Relaxed structures from a DFT study of randomly placed interstitial O atoms in Al (Fm-3m); 12.0 per 100 lattice sites

They can include metastable forms, forms that only their symmetry keeps from distorting, and reference structures, such as a clean host or a free molecule. Many lattices were held, and may come from another functional. Learned potentials proposed many of the starting structures, and made any amorphous part.

A periodic cell (208 Al and 25 O atoms), relaxed in PBEsol with the lattice free:
233
Lattice="4.0802 -10.1857 10.2058 4.1037 -8.2018 -12.3096 14.3212 6.1288 0.0011" pbc="T T T"
Al 6.159 -8.23 -10.333
Al 8.178 -6.152 -10.335
Al 12.218 -6.179 -10.302
Al 10.15 -4.154 -10.303
Al 14.194 -4.154 -10.295
Al 18.358 -4.172 -10.283
Al 16.36 -2.182 -10.345
Al 4.22 -8.254 -8.366
Al 8.255 -8.152 -8.355
Al 6.088 -10.34 -8.314
Al 10.241 -10.24 -8.277
Al 12.291 -8.178 -8.295
Al 10.207 -6.155 -8.287
Al 12.152 -4.189 -8.316
Al 8.18 -4.113 -8.285
Al 14.48 -2.199 -8.346
Al 16.454 -0.274 -8.34
Al 6.27 -6.216 -8.174
Al 14.271 -6.163 -8.241
Al 18.384 -6.197 -8.233
Al 16.322 -4.233 -8.234
O 3.084 -5.168 -7.293
O 13.186 -2.993 -7.253
O 7.203 -9.234 -7.216
O 17.409 -3.071 -7.154
Al 10.275 -8.204 -6.43
Al 12.364 -10.232 -6.313
Al 6.186 -12.313 -6.225
Al 10.262 -12.335 -6.183
Al 18.426 -8.177 -6.205
Al 14.341 -8.125 -6.222
Al 16.406 -6.17 -6.171
Al 4.336 -6.084 -6.172
Al 8.168 -6.091 -6.211
Al 12.291 -6.117 -6.197
Al 14.31 -4.176 -6.153
Al 6.224 -4.09 -6.226
Al 10.189 -4.128 -6.194
Al 8.15 -2.069 -6.181
Al 16.114 -2.121 -6.177
Al 8.279 -10.371 -6.145
Al 18.512 -4.172 -6.087
Al 12.117 -2.034 -6.071
Al 14.312 0.085 -6.064
Al 6.154 -8.189 -6.027
O 17.342 -1 -5.347
O 11.276 -9.164 -5.163
O 9.283 -7.238 -5.154
O 5.119 -3.012 -5.102
Al 14.273 -10.067 -4.25
Al 12.254 -12.259 -4.167
Al 16.386 -12.318 -4.2
Al 20.408 -8.128 -4.25
Al 8.182 -4.114 -4.158
Al 10.136 -2.093 -4.154
Al 10.24 -14.348 -4.138
Al 8.22 -12.341 -4.134
Al 6.253 -10.345 -4.14
Al 10.17 -10.305 -4.107
Al 18.372 -10.165 -4.095
Al 4.055 -8.196 -4.111
Al 12.367 -8.054 -4.057
Al 16.378 -8.128 -4.121
Al 6.124 -6.166 -4.067
Al 18.452 -6.163 -4.123
Al 10.341 -6.091 -4.059
Al 14.393 -6.104 -4.094
Al 12.332 -4.104 -4.128
Al 16.396 -4.102 -4.071
Al 14.348 -2.086 -4.063
Al 12.516 -0.103 -4.082
Al 8.106 0 -4.092
Al 16.368 0.078 -4.078
Al 14.373 2.024 -4.104
Al 8.166 -8.308 -4.03
Al 4.028 -4.126 -4.014
Al 6.203 -1.973 -3.968
O 7.167 -15.325 -3.134
O 15.268 -11.225 -3.148
O 5.155 -9.272 -3.023
O 11.261 -0.992 -2.977
Al 12.29 2.012 -2.257
Al 10.273 -4.085 -2.183
Al 10.219 -16.359 -2.143
Al 12.23 -14.316 -2.141
Al 16.235 -14.298 -2.126
Al 8.288 -14.231 -2.074
Al 6.197 -12.27 -2.1
Al 14.161 -12.334 -2.073
Al 10.258 -12.228 -2.134
Al 18.294 -12.249 -2.087
Al 20.372 -10.287 -2.07
Al 12.242 -10.197 -2.119
Al 16.353 -10.106 -2.064
Al 14.343 -8.125 -2.066
Al 18.453 -8.126 -2.13
Al 4.099 -6.16 -2.051
Al 8.146 -6.194 -2.139
Al 16.405 -6.118 -2.078
Al 14.461 -0.021 -2.063
Al 8.225 -10.223 -2.042
Al 10.266 -8.179 -2.046
Al 12.343 -6.117 -2.01
Al 2.073 -4.08 -1.991
Al 6.108 -4.107 -2.04
Al 14.374 -4.121 -2.016
Al 12.263 -2.296 -2.019
Al 8.153 -2.072 -2.015
Al 4.112 -2.047 -2.022
Al 16.403 -2.041 -2.047
Al 6.127 0.025 -1.999
Al 9.982 -0.01 -1.995
Al 14.525 4.097 -2.021
Al 6.208 -8.137 -1.929
Al 18.355 -4.183 -1.937
O 13.24 3.058 -1.076
O 9.211 -5.1 -1.011
O 13.226 -1.053 -0.994
O 11.326 0.964 -1.049
Al 8.172 -16.442 -0.198
Al 18.368 -10.189 -0.232
Al 10.281 -14.244 -0.136
Al 12.205 -12.251 -0.079
Al 16.221 -12.3 -0.099
Al 8.249 -12.199 -0.085
Al 14.204 -10.298 -0.127
Al 20.511 -8.118 -0.143
Al 16.439 -8.046 -0.07
Al 6.173 -10.192 -0.001
Al 10.236 -10.186 -0.046
Al 8.231 -8.151 0.003
Al 12.289 -8.203 -0.022
Al 4.126 -8.138 -0.01
Al 6.156 -6.093 0.007
Al 14.365 -6.125 0.017
Al 18.464 -6.09 -0.013
Al 4.096 -4.097 0.013
Al 16.368 -4.084 0.011
Al 8.092 -3.982 0.042
Al 2.063 -2.071 0.02
Al 6.086 -2.011 0.012
Al 4.062 -0.009 -0.018
Al 8.129 0.032 0.021
Al 16.425 -0.04 -0.008
Al 6.076 2.04 -0.014
Al 10.128 2.109 0.026
Al 12.117 4.119 0.046
Al 14.302 6.087 -0.036
Al 10.34 -6.197 0.05
Al 12.317 -4.158 0.057
Al 10.172 -2.065 0.077
Al 14.396 -2.126 0.092
Al 14.385 1.983 0.084
Al 12.267 -0.026 0.262
O 15.345 -9.238 0.943
O 9.184 -15.336 0.992
O 19.425 -9.24 1.026
O 17.363 -11.152 1.073
Al 6.177 -12.251 1.883
Al 18.387 -3.957 1.934
Al 8.214 -14.059 1.979
Al 14.194 -12.316 1.969
Al 10.238 -12.186 1.969
Al 12.249 -10.238 1.972
Al 8.217 -10.149 1.997
Al 10.255 -8.193 2.024
Al 6.185 -8.092 2.014
Al 12.308 -6.162 2.047
Al 4.139 -6.092 2.028
Al 8.22 -6.089 2.029
Al 16.346 -6.048 2.027
Al 2.054 -4.131 2.038
Al 10.246 -4.09 2.025
Al 6.105 -4.04 2.025
Al 4.062 -2.041 2.019
Al 8.159 -1.977 2.013
Al 16.409 -1.999 2.034
Al 6.114 0.004 2.005
Al 14.248 -8.157 2.093
Al 18.36 -8.045 2.092
Al 14.323 -4.094 2.088
Al 12.303 -2.083 2.108
Al 10.195 0.025 2.061
Al 14.361 -0.029 2.088
Al 12.216 2.059 2.073
Al 16.323 -10.135 2.261
O 5.155 -11.16 3.049
Al 8.13 -12.102 3.984
Al 14.194 -10.271 4.032
Al 4.165 -8.08 4.038
Al 10.311 -6.18 4.008
Al 8.126 -3.998 3.967
Al 16.465 -3.958 4.015
Al 10.248 -2.002 4.011
Al 10.21 -10.185 4.064
Al 6.258 -10.042 4.106
Al 12.22 -8.225 4.082
Al 8.242 -8.104 4.065
Al 16.283 -8.113 4.056
Al 20.412 -8.074 4.081
Al 6.16 -6.072 4.064
Al 14.274 -6.138 4.076
Al 18.349 -6.126 4.095
Al 4.097 -4.105 4.085
Al 12.289 -4.09 4.089
Al 14.35 -2.008 4.118
Al 12.263 -0.002 4.087
Al 16.386 0.01 4.058
O 9.216 -5.062 5.095
O 15.297 -9.285 5.247
O 15.371 -4.978 5.183
Al 16.369 -6.293 6.032
Al 18.478 -4.023 6.043
Al 6.152 -12.173 6.109
Al 8.231 -10.155 6.129
Al 6.176 -8.139 6.11
Al 10.207 -8.129 6.124
Al 4.108 -6.141 6.087
Al 12.244 -6.092 6.102
Al 10.325 -3.939 6.117
Al 16.399 -1.967 6.096
Al 12.293 -1.948 6.124
Al 14.155 -8.073 6.161
Al 8.125 -6.158 6.193
Al 14.241 -3.926 6.244
O 17.326 -5.141 7.145
Al 4.149 -8.229 8.071
Al 6.191 -10.189 8.152
Al 8.179 -8.161 8.18
Al 12.202 -8.109 8.189
Al 10.174 -6.098 8.162
Al 14.218 -6.065 8.228
Al 16.26 -3.995 8.248

A periodic cell (208 Al and 25 O atoms), relaxed in PBEsol with the lattice free:
233
Lattice="4.1096 -8.1759 -12.2993 -12.2691 4.0723 -8.1692 8.203 12.2565 -4.1002" pbc="T T T"
Al -1.939 3.975 -22.461
Al 0.061 6.128 -22.524
Al -4.166 -0.009 -20.579
Al -6.114 -2.09 -20.454
Al -2.008 1.988 -20.495
Al 0.052 4.076 -20.489
Al 2.034 6.05 -20.488
Al -1.952 6.094 -20.469
Al -3.926 4.067 -20.448
Al 0.066 8.088 -20.438
O -3.059 -1.047 -19.465
Al -4.068 6.081 -18.667
Al -0.034 2.104 -18.546
Al -1.976 3.995 -18.48
Al 6.128 4.002 -18.512
Al 4.075 6.01 -18.497
Al -6.131 -4.18 -18.428
Al -4.098 -2.237 -18.403
Al -8.134 -2.101 -18.417
Al -6.151 -0.1 -18.435
Al -1.985 0.059 -18.376
Al -4.106 1.962 -18.417
Al 4.088 2.042 -18.442
Al 2.016 4.101 -18.44
Al 0.022 6.111 -18.403
Al -2.021 8.129 -18.371
Al 2.085 8.104 -18.433
Al -0.11 10.135 -18.334
O 1.025 1.01 -17.435
O -3.168 5.037 -17.399
O 7.2 5.155 -17.384
O 5.258 7.146 -17.442
Al -4.102 -4.341 -16.48
Al 0.12 -4.092 -16.49
Al -1.938 -2.111 -16.497
Al 2.018 -1.999 -16.531
Al -6.278 2.081 -16.453
Al -6.022 -2.235 -16.409
Al -3.969 -0.2 -16.408
Al -8.299 0.034 -16.435
Al 4.046 0.082 -16.407
Al -2.04 2.003 -16.364
Al 6.16 2.075 -16.411
Al 0.032 4.111 -16.388
Al 4.073 4.066 -16.436
Al -2.019 6.127 -16.369
Al 2.097 6.157 -16.391
Al 0.13 8.233 -16.424
Al -0.084 -0.052 -16.332
Al 2.059 2.166 -16.349
Al -4.224 3.973 -16.267
Al 8.343 4.053 -16.31
Al -4.018 8.168 -16.287
Al 4.063 8.244 -16.342
Al -2.095 10.225 -16.302
Al 5.984 5.947 -16.215
Al 1.962 10.185 -16.153
O -2.983 -3.265 -15.382
O 3.175 -3.026 -15.419
O -5.104 0.984 -15.372
O 9.233 0.999 -15.419
O 7.161 7.155 -15.446
O -7.118 -1.059 -15.333
O -0.92 7.195 -15.271
Al 4.036 2.046 -14.467
Al 0.168 -6.119 -14.437
Al -1.711 -4.161 -14.398
Al 0.068 -2.053 -14.421
Al 2.051 0.018 -14.38
Al 6.079 0.061 -14.405
Al 0.024 2.015 -14.351
Al -8.279 2.145 -14.416
Al -1.946 4.047 -14.359
Al -6.171 8.132 -14.4
Al -4.189 10.205 -14.375
Al -1.99 12.394 -14.359
Al 2.075 -4.128 -14.312
Al -4.051 -2.123 -14.303
Al -6.133 0.002 -14.315
Al -2.053 -0.037 -14.323
Al -10.212 0.065 -14.255
Al -6.123 4.073 -14.251
Al 2.102 4.139 -14.334
Al 6.389 4.121 -14.315
Al 10.342 4.055 -14.318
Al -3.973 6.042 -14.331
Al 8.316 6.123 -14.295
Al 4.076 6.243 -14.268
Al 2.063 8.188 -14.255
Al 6.082 8.296 -14.308
Al 4.161 -1.928 -14.244
Al -3.967 2.104 -14.227
Al 8.236 2.094 -14.223
Al 0.169 6.055 -14.229
Al -2.069 8.244 -14.197
Al -0.014 10.215 -14.201
O 5.135 3.13 -13.364
O 7.183 -1.057 -13.318
O -7.175 1.006 -13.29
O -3.057 11.268 -13.279
O -5.171 -0.98 -13.2
O -5.062 7.132 -13.2
Al 0.122 -4.002 -12.367
Al -0.021 -0.09 -12.414
Al 2.166 2.143 -12.408
Al -1.948 6.084 -12.351
Al 8.108 8.266 -12.4
Al 2.136 -6.149 -12.277
Al 4.089 -4.109 -12.285
Al 2.08 -2.058 -12.324
Al -2.067 -1.991 -12.282
Al 4.153 0.029 -12.292
Al -1.965 2.049 -12.267
Al 6.189 1.97 -12.278
Al -10.226 2.081 -12.309
Al 0.043 4.049 -12.288
Al -8.172 4.052 -12.265
Al -4.041 4.071 -12.26
Al 8.257 4.123 -12.256
Al 10.314 6.051 -12.301
Al 6.12 6.228 -12.284
Al 4.084 8.249 -12.256
Al -6.118 10.214 -12.274
Al 0.027 12.245 -12.261
Al -2.019 14.313 -12.284
Al 6.08 -2.123 -12.195
Al 4.071 4.231 -12.227
Al -6.191 6.01 -12.176
Al 2.069 6.154 -12.228
Al 0.053 8.156 -12.187
Al -4.069 8.393 -12.243
Al 2.069 10.232 -12.233
Al -4.115 12.367 -12.179
Al -8.275 -0.072 -12.125
Al -4.008 0.132 -12.121
Al -6.049 2.12 -12.149
Al -1.955 10.216 -12.137
O 1.141 0.973 -11.342
O 9.144 7.164 -11.267
O -3.091 7.145 -11.245
Al 2.042 -4.106 -10.266
Al 4.054 -2.08 -10.271
Al -0.016 -2.019 -10.324
Al 4.118 2.066 -10.264
Al -2.123 4.16 -10.334
Al 6.052 4.152 -10.293
Al 0.007 6.136 -10.25
Al 6.134 8.229 -10.266
Al -8.085 10.091 -10.296
Al 0.002 14.208 -10.275
Al -4.108 -1.947 -10.167
Al 2.165 -0.113 -10.216
Al 6.111 -0.067 -10.222
Al -2.006 0.034 -10.218
Al -8.159 2.045 -10.206
Al 0.022 2.022 -10.243
Al -6.144 4.032 -10.178
Al -10.201 4.078 -10.216
Al 2.035 4.07 -10.25
Al -8.195 6.055 -10.209
Al 4.06 6.211 -10.245
Al -6.14 8.086 -10.208
Al 2.085 8.191 -10.241
Al -4.03 10.23 -10.16
Al 0.064 10.229 -10.198
Al 4.125 10.265 -10.236
Al 2.058 12.238 -10.237
Al -2.027 12.261 -10.207
Al -6.137 0.03 -10.131
Al -4.078 2.065 -10.139
Al -4.164 6.04 -10.141
Al 8.086 6.097 -10.131
Al -1.961 8.226 -10.146
O 7.208 3.014 -9.283
O -1.078 3.129 -9.177
Al 2.002 6.095 -8.307
Al 4.174 8.259 -8.255
Al -2.061 -1.967 -8.2
Al 1.961 -2.008 -8.235
Al -0.009 0.032 -8.223
Al 4.045 0.046 -8.216
Al 2.04 2.034 -8.231
Al -8.189 4.002 -8.172
Al -12.212 4.103 -8.172
Al 4.049 4.06 -8.236
Al -6.089 5.995 -8.227
Al -2.059 6.13 -8.218
Al 6.084 6.148 -8.228
Al -4.06 8.158 -8.196
Al 0.031 8.176 -8.214
Al 8.192 8.197 -8.194
Al -2.019 10.212 -8.165
Al 6.193 10.244 -8.221
Al 2.097 10.25 -8.225
Al -0.012 12.195 -8.207
Al 4.152 12.263 -8.199
Al 2.073 14.183 -8.245
Al -4.105 0.013 -8.136
Al -6.154 2.006 -8.144
Al -2.12 1.983 -8.075
Al 6.062 1.974 -8.15
Al -4.096 4.045 -8.145
Al 0.108 4.139 -8.127
O 3.051 7.162 -7.135
Al -0.042 6.064 -6.267
Al -0.014 -1.99 -6.192
Al 2.028 0.024 -6.187
Al 0.02 2.021 -6.163
Al -6.108 4.011 -6.168
Al 2.103 4.017 -6.159
Al -2.003 4.066 -6.155
Al -4.073 6.124 -6.201
Al -1.976 8.113 -6.241
Al 6.149 8.208 -6.186
Al 2.051 8.411 -6.155
Al 4.147 10.26 -6.172
Al 8.239 10.273 -6.183
Al 6.217 12.277 -6.167
Al -2.03 -0.003 -6.117
Al -4.088 2.016 -6.106
Al 4.09 2.001 -6.14
Al 4.182 6.017 -6.112
O 1.093 7.112 -5.164
Al 0.121 3.979 -4.191
Al 4.046 8.062 -4.175
Al 6.244 10.314 -4.174
Al 0.039 -0.015 -4.117
Al -1.982 2.03 -4.108
Al 2.083 1.975 -4.109
Al 4.128 3.977 -4.109
Al 2.163 6.001 -4.048
Al 0.045 2.033 -2.059
Al 2.054 4.033 -2.065

A periodic cell (208 Al and 25 O atoms), relaxed in PBEsol with the lattice free:
233
Lattice="0.0084 8.2262 12.2737 0.0118 -12.2941 8.1524 16.3431 -0.0058 0.015" pbc="T T T"
Al 8.162 -0.013 0.014
Al 16.335 -0.013 0.068
O 11.208 -1.049 0.971
Al 4.106 -2.079 2.045
Al 8.132 -2.065 1.991
Al 6.136 -0.03 2.019
Al 14.298 -0.016 2.033
Al 12.345 -2.113 2.064
Al 16.314 -2.045 2.075
Al 10.11 0.04 2.078
Al 1.973 -0.084 2.152
Al 2.032 -6.08 4.049
Al 4.119 -4.124 4.049
Al 8.127 -4.148 3.994
Al 10.326 -1.977 3.978
Al 12.235 -0.029 4.03
Al 14.266 2.05 4.014
Al 14.341 -6.097 4.12
Al 12.32 -4.1 4.079
Al 16.342 -4.056 4.107
Al 2.051 -2.066 4.111
Al 6.105 -2.077 4.079
Al 14.323 -2.033 4.083
Al 4.1 -0.038 4.12
Al 8.08 -0.004 4.086
Al 16.307 0.012 4.087
Al 2.078 1.974 4.103
Al 6.135 2.029 4.123
Al 10.061 1.978 4.123
Al 6.225 -6.125 4.169
O 9.197 -2.981 5.074
O 9.25 -7.207 5.155
Al 12.328 -2.098 6.027
Al 10.121 0.069 6.048
Al 16.333 2.063 5.99
Al 1.99 -8.186 6.112
Al 14.324 -8.176 6.123
Al 0.037 -6.172 6.07
Al 4.119 -6.125 6.091
Al 10.298 -4.159 6.124
Al 2.144 -4.145 6.067
Al 14.314 -4.114 6.099
Al 6.135 -4.018 6.103
Al 4.104 -2.059 6.135
Al 16.295 -1.977 6.088
Al 2.118 -0.092 6.122
Al 6.106 0.015 6.146
Al 14.276 0.038 6.118
Al 12.219 2.009 6.063
Al 8.131 2.06 6.149
Al 6.138 4.054 6.131
Al 10.183 4.072 6.141
Al 10.337 -8.274 6.246
Al 6.217 -8.174 6.158
Al 12.324 -6.177 6.152
Al 8.153 -6.039 6.163
Al 8.056 -1.937 6.178
Al 4.118 2.007 6.158
Al 14.611 4.109 6.195
O 11.203 -1.03 7.149
O 0.991 -3.128 7.198
O 1.044 1.076 7.181
O 13.328 3.139 7.167
Al 2.18 -6.124 8.049
Al 14.224 -1.99 8.029
Al 1.971 -10.265 8.129
Al 14.342 -10.255 8.144
Al 16.289 -8.276 8.093
Al 6.091 -6.178 8.071
Al 16.308 -4.379 8.14
Al 12.222 -4.116 8.122
Al 8.285 -3.986 8.107
Al 10.306 2.023 8.08
Al 0.169 4.109 8.138
Al 8.127 4.135 8.09
Al 6.209 -10.276 8.209
Al 10.237 -10.266 8.155
Al 4.145 -8.202 8.164
Al 8.183 -8.2 8.171
Al 12.287 -8.205 8.205
Al 14.277 -6.231 8.188
Al 10.252 -6.146 8.217
Al 4.123 -4.025 8.155
Al 2.105 -1.979 8.247
Al 6.107 -1.978 8.202
Al 4.138 0.043 8.184
Al 8.144 0.017 8.196
Al 12.332 0.075 8.224
Al 6.144 2.06 8.206
Al 2.179 2.15 8.237
Al 4.134 4.09 8.159
Al 10.146 -2.092 8.29
Al 16.27 -0.027 8.268
Al 14.374 2.005 8.284
Al 12.214 4.201 8.307
O 15.286 -3.127 9.131
O 3.115 -11.31 9.243
O 1.126 -7.24 9.171
O 7.191 -5.086 9.158
O 9.191 3.045 9.204
O 15.382 5.154 9.269
Al 12.329 -10.339 10.082
Al 10.12 -8.145 10.116
Al 4.162 -6.011 10.087
Al 16.33 -10.291 10.195
Al 8.143 -10.24 10.207
Al 2.108 -8.45 10.204
Al 6.198 -8.172 10.211
Al 14.3 -8.183 10.234
Al 0.021 -6.122 10.207
Al 10.249 -4.117 10.229
Al 2.057 -4.041 10.246
Al 6.074 -3.971 10.22
Al 14 -4.034 10.183
Al 0.049 -2.007 10.215
Al 4.108 -1.955 10.249
Al 8.158 -2.012 10.218
Al 12.191 -1.964 10.227
Al 10.175 0.018 10.196
Al 6.123 0.051 10.237
Al 2.17 0.171 10.184
Al 4.138 2.134 10.235
Al 16.332 2.097 10.249
Al 6.162 4.092 10.227
Al 2.111 4.175 10.213
Al 8.177 6.126 10.244
Al 4.134 6.17 10.198
Al 4.249 -10.234 10.283
Al 8.259 -6.171 10.304
Al 12.257 -6.177 10.277
Al 14.285 0.006 10.273
Al 8.077 2.003 10.319
Al 12.282 2.11 10.264
Al 10.267 4.158 10.304
Al 12.248 6.208 10.263
Al 14.269 4.067 10.371
Al 0.1 6.255 10.364
O 11.188 -9.283 11.155
O 3.088 -7.152 11.152
O 15.287 -4.923 11.198
O 1.097 -0.879 11.314
Al 8.175 -8.219 12.248
Al 0.016 -8.123 12.185
Al 6.165 -6.138 12.197
Al 4.113 -4.081 12.221
Al 8.231 -4.111 12.208
Al 6.131 -2.017 12.195
Al 10.21 -2.049 12.249
Al 14.386 -2.023 12.227
Al 8.179 0.006 12.229
Al 12.142 0.1 12.205
Al 1.918 2.104 12.156
Al 4.165 4.215 12.178
Al 10.108 6.088 12.195
Al 4.169 8.103 12.243
Al 4.185 -8.271 12.276
Al 12.253 -8.252 12.295
Al 10.248 -6.22 12.283
Al 1.968 -6.063 12.273
Al 14.288 -6.083 12.312
Al 12.236 -4.114 12.328
Al 0.079 -3.928 12.347
Al 4.11 0.05 12.291
Al 6.108 2.044 12.31
Al 10.167 2.074 12.283
Al 8.161 4.06 12.289
Al 12.252 4.132 12.335
Al 16.307 4.152 12.325
Al 2.061 6.183 12.331
Al 6.16 6.151 12.265
Al 14.323 6.181 12.317
Al 2.139 -2.052 12.38
Al 16.272 0.157 12.398
Al 14.253 2.118 12.352
O 13.242 -0.989 13.31
O 3.016 3.132 13.252
O 13.3 -7.227 13.457
Al 2.081 -8.203 14.231
Al 3.992 -6.278 14.177
Al 10.261 -4.216 14.229
Al 6.244 -4.104 14.151
Al 8.137 -2.035 14.168
Al 6.214 -0.105 14.224
Al 8.215 -6.178 14.274
Al 16.345 -6.038 14.336
Al 2.049 -4.058 14.348
Al 14.308 -4.03 14.327
Al 4.112 -2.091 14.274
Al 16.355 -1.944 14.344
Al 10.2 0.007 14.304
Al 2.034 0.061 14.306
Al 4.119 2.037 14.315
Al 8.187 2.018 14.31
Al 12.251 2.09 14.33
Al 6.118 4.071 14.286
Al 10.209 4.116 14.284
Al 12.197 -2.12 14.401
Al 14.322 0.132 14.419
Al 16.311 2.149 14.35
Al 14.306 4.14 14.358
Al 1.953 4.23 14.373
Al 12.228 -6.059 14.488
O 5.156 -5.251 15.208
O 9.233 -3.068 15.317
O 5.165 0.906 15.429
Al 6.175 -2.207 16.24
Al 4.118 -4.111 16.302
Al 1.9 -1.91 16.316
Al 8.185 -0.078 16.308
Al 10.299 2.151 16.302
Al 6.24 -6.261 16.379
Al 2.099 -6.109 16.355
Al 10.185 -6.139 16.373
Al 14.272 -5.991 16.39
Al 8.148 -4.198 16.389
Al 12.258 -4.009 16.413
Al 16.331 -4.022 16.379
Al 10.299 -1.959 16.441
Al 14.307 -1.988 16.358
Al 3.847 0.036 16.419
Al 12.315 0.063 16.4
Al 16.322 0.098 16.357
O 5.088 -1.063 17.337
O 3.072 -2.96 17.356
Al 6.166 -4.137 18.362
Al 10.206 -4.079 18.395
Al 14.337 -4.044 18.393
Al 8.206 -2.065 18.387
Al 12.322 -2.006 18.417
Al 16.301 -2.016 18.359
Al 2.01 -4.097 18.469
Al 4.127 -2.06 18.622
Al 12.353 -4.018 20.343
